Relaxed point defects in Ag2HgSnSe3S (Cm)

Each is one defect in a periodic cell, named by the atoms that it adds and removes. Nearby atoms may have rearranged, and its site needn't be the most stable one. Unless it was free, the lattice is the bulk crystal's, which may come from another functional.

Sn in place of one Hg atom (Ag12Hg5S6Se18Sn7, charge +2), loosely relaxed in r2SCAN+rVV10:
48
Lattice="4.1238 8.426 -6.0805 4.1979 8.426 6.0722 8.3217 -8.426 -0.0083" pbc="T T T"
S 8.282 4.247 -4.567
S 4.167 8.429 -4.52
Sn 6.282 4.152 -3.223
Hg 10.531 4.185 -3.171
Sn 10.431 -0.018 -3.052
Sn 6.225 8.419 -3.131
Se 6.181 -2.171 -1.582
Se 10.357 -2.085 -1.583
Se 2.006 2.012 -1.585
Se 10.352 2.05 -1.576
Se 6.194 2.19 -1.599
Se 14.48 6.208 -1.587
Se 6.181 6.294 -1.638
Se 10.31 6.354 -1.597
Se 6.162 10.544 -1.64
Se 10.315 10.482 -1.575
Ag 8.223 -6.475 -0.008
Ag 4.05 -2.235 -0.018
Ag 8.236 -1.917 -0.016
Ag 8.236 1.946 0.006
Ag 4.063 2.26 -0.038
Ag 12.375 2.282 0.035
Ag 4.068 6.176 0.037
Ag 12.352 6.187 -0.002
Ag 8.233 6.503 0.02
Ag 8.207 10.377 0.008
Ag 12.383 10.721 -0.01
Ag 8.238 14.944 -0.045
Se 8.5 -4.202 1.298
Se 8.519 4.22 1.315
Se 4.338 8.436 1.334
Se 12.72 8.45 1.316
Se 8.453 12.674 1.295
Se 4.221 0.017 1.434
S 8.281 0.005 1.533
S 4.198 4.192 1.507
S 12.469 4.243 1.521
S 8.319 8.445 1.536
Hg 10.56 -0.018 2.942
Hg 6.448 4.207 2.926
Sn 2.201 4.258 2.867
Sn 6.343 8.413 2.943
Hg 10.577 8.398 2.91
Hg 6.365 12.582 2.927
Sn 6.387 -0.001 3.033
Sn 10.503 4.203 2.955
Se 10.364 2.155 4.488
Se 6.21 6.376 4.466

Sn in place of one Hg atom (Ag12Hg5S6Se18Sn7, charge +1, atomic moments summing to 0.7 μB), loosely relaxed in r2SCAN+rVV10:
48
Lattice="4.1238 8.426 -6.0805 4.1979 8.426 6.0722 8.3217 -8.426 -0.0083" pbc="T T T"
S 12.381 0.002 -4.547
S 8.279 4.237 -4.548
Sn 6.296 4.148 -3.165
Hg 10.531 4.187 -3.169
Sn 6.282 8.419 -3.177
Sn 10.383 -0.017 -3.101
Se 6.162 -2.179 -1.576
Se 10.336 -2.072 -1.599
Se 2.007 2.02 -1.58
Se 10.331 2.039 -1.593
Se 6.176 2.158 -1.582
Se 6.176 6.211 -1.588
Se 14.481 6.247 -1.574
Se 10.328 6.37 -1.616
Se 10.33 10.461 -1.598
Se 6.154 10.63 -1.591
Ag 8.224 -6.473 -0.002
Ag 4.031 -2.254 -0.008
Ag 8.222 -1.925 -0.018
Ag 8.228 1.965 0.01
Ag 4.052 2.291 -0.014
Ag 12.353 2.269 0.023
Ag 4.049 6.181 0.022
Ag 12.349 6.165 0.006
Ag 8.243 6.518 -0.003
Ag 8.215 10.357 -0.01
Ag 12.381 10.733 -0.016
Ag 8.237 14.917 -0.014
Se 8.507 -4.198 1.31
Se 4.422 0.017 1.319
Se 8.515 4.239 1.318
Se 4.348 8.434 1.337
Se 12.635 8.448 1.303
Se 8.489 12.64 1.311
S 8.362 0.009 1.52
S 4.167 4.219 1.533
S 12.469 4.223 1.529
S 8.311 8.44 1.539
Hg 6.429 4.198 2.923
Sn 2.185 4.267 2.919
Hg 10.552 8.395 2.933
Hg 6.383 12.596 2.92
Sn 6.433 -0.007 2.976
Hg 10.581 -0.008 2.951
Sn 10.501 4.211 2.954
Sn 6.341 8.415 2.953
Se 10.368 2.172 4.487
Se 6.199 6.374 4.474

Hg in place of one Ag atom (Ag31Hg17S16Se48Sn16, charge +1), loosely relaxed in r2SCAN+rVV10:
128
Lattice="-16.6435 0 0.0167 0 -16.852 0 -8.2476 -8.426 12.1611" pbc="T T T"
Ag -8.445 -14.89 0.02
Ag -4.298 -14.577 0.05
Ag -12.601 -10.669 0.044
Ag -4.319 -10.655 0.026
Ag -8.458 -10.342 0.028
Ag -8.47 -6.473 0.036
Ag -0.143 -6.49 0.034
Ag -12.604 -6.13 0.022
Ag -4.31 -6.129 0.012
Ag -4.34 -2.292 0.019
Ag -8.45 -1.934 0.026
Ag -0.111 -1.926 0.042
Ag -12.507 -14.583 0.091
Se -12.239 -16.883 1.323
Se -3.968 -16.852 1.324
Se -8.118 -12.615 1.336
Se -12.262 -8.396 1.34
Se -3.948 -8.393 1.333
Se -16.436 -4.2 1.339
Se -8.103 -4.195 1.335
Se -16.492 -12.564 1.397
S -8.298 -16.832 1.549
S -4.163 -12.609 1.544
S -16.6 -16.801 1.565
S -12.462 -12.612 1.572
S -16.618 -8.427 1.582
S -8.304 -8.408 1.565
S -12.456 -4.207 1.579
S -4.147 -4.203 1.563
Hg -6.055 -8.472 2.94
Hg -18.543 -4.274 2.947
Hg -14.246 -16.9 3.013
Sn -10.261 -16.874 2.969
Hg -6.075 -16.886 2.96
Sn -18.624 -16.845 2.952
Sn -14.431 -12.678 2.971
Hg -10.185 -12.676 2.982
Hg -18.65 -12.643 3.037
Sn -6.134 -12.649 2.966
Hg -14.345 -8.459 2.956
Sn -18.603 -8.433 2.972
Sn -10.277 -8.447 2.971
Sn -14.443 -4.234 2.961
Hg -10.188 -4.249 2.956
Sn -6.121 -4.224 2.97
Se -14.64 -19.05 4.5
Se -6.259 -19.044 4.511
Se -18.736 -18.893 4.46
Se -10.443 -18.908 4.494
Se -18.755 -14.838 4.523
Se -10.458 -14.841 4.507
Se -14.623 -14.707 4.498
Se -6.267 -14.687 4.489
Se -14.638 -10.634 4.486
Se -6.284 -10.616 4.506
Se -10.452 -10.477 4.501
Se -18.754 -10.446 4.533
Se -18.774 -6.406 4.519
Se -10.465 -6.406 4.497
Se -14.624 -6.267 4.49
Se -6.272 -6.271 4.479
Ag -8.414 -6.112 6.035
Ag -16.767 -19.105 6.134
Ag -8.41 -19.12 6.096
Ag -12.595 -18.806 6.084
Ag -4.203 -18.775 6.083
Ag -12.597 -14.905 6.125
Ag -4.254 -14.892 6.12
Ag -16.737 -14.57 6.142
Ag -8.41 -14.561 6.092
Ag -16.734 -10.68 6.149
Ag -8.426 -10.674 6.113
Ag -12.606 -10.353 6.08
Ag -4.255 -10.327 6.102
Ag -12.602 -6.483 6.087
Ag -4.268 -6.49 6.104
Ag -16.743 -6.132 6.106
Se -20.551 -21.054 7.417
Se -12.242 -21.068 7.422
Se -16.397 -16.837 7.427
Se -8.076 -16.837 7.409
Se -20.556 -12.603 7.421
Se -12.233 -12.615 7.416
Se -16.392 -8.392 7.419
Se -8.086 -8.366 7.411
S -8.265 -21.068 7.635
S -16.593 -21.048 7.643
S -12.432 -16.863 7.633
S -8.27 -12.618 7.64
S -12.443 -8.412 7.627
S -20.747 -16.841 7.653
S -16.584 -12.625 7.656
S -20.77 -8.401 7.683
Hg -10.205 -8.646 8.945
Hg -14.354 -21.078 9.041
Sn -10.245 -21.056 9.028
Hg -22.659 -20.967 8.992
Sn -22.728 -16.851 9.047
Hg -18.491 -16.877 9.046
Sn -14.401 -16.868 9.045
Hg -10.179 -16.859 9.014
Hg -22.651 -12.714 9.027
Sn -18.568 -12.657 9.048
Hg -14.326 -12.694 9.034
Sn -10.245 -12.676 9.043
Hg -18.481 -8.486 9.04
Sn -18.566 -21.075 9.053
Sn -22.754 -8.459 9.067
Sn -14.41 -8.44 9.053
Se -10.458 -23.165 10.495
Se -14.548 -23.25 10.583
Se -22.773 -23.222 10.579
Se -18.709 -23.123 10.56
Se -18.73 -19.042 10.588
Se -10.431 -19.039 10.571
Se -22.879 -18.874 10.603
Se -14.58 -18.898 10.576
Se -22.896 -14.834 10.606
Se -14.582 -14.838 10.587
Se -18.731 -14.688 10.578
Se -10.413 -14.701 10.581
Se -10.408 -10.662 10.619
Se -18.727 -10.626 10.591
Se -22.908 -10.498 10.575
Se -14.584 -10.484 10.559
Hg -8.368 -23.249 12.085
Ag -8.393 -18.732 12.126
Ag -20.871 -10.748 12.162
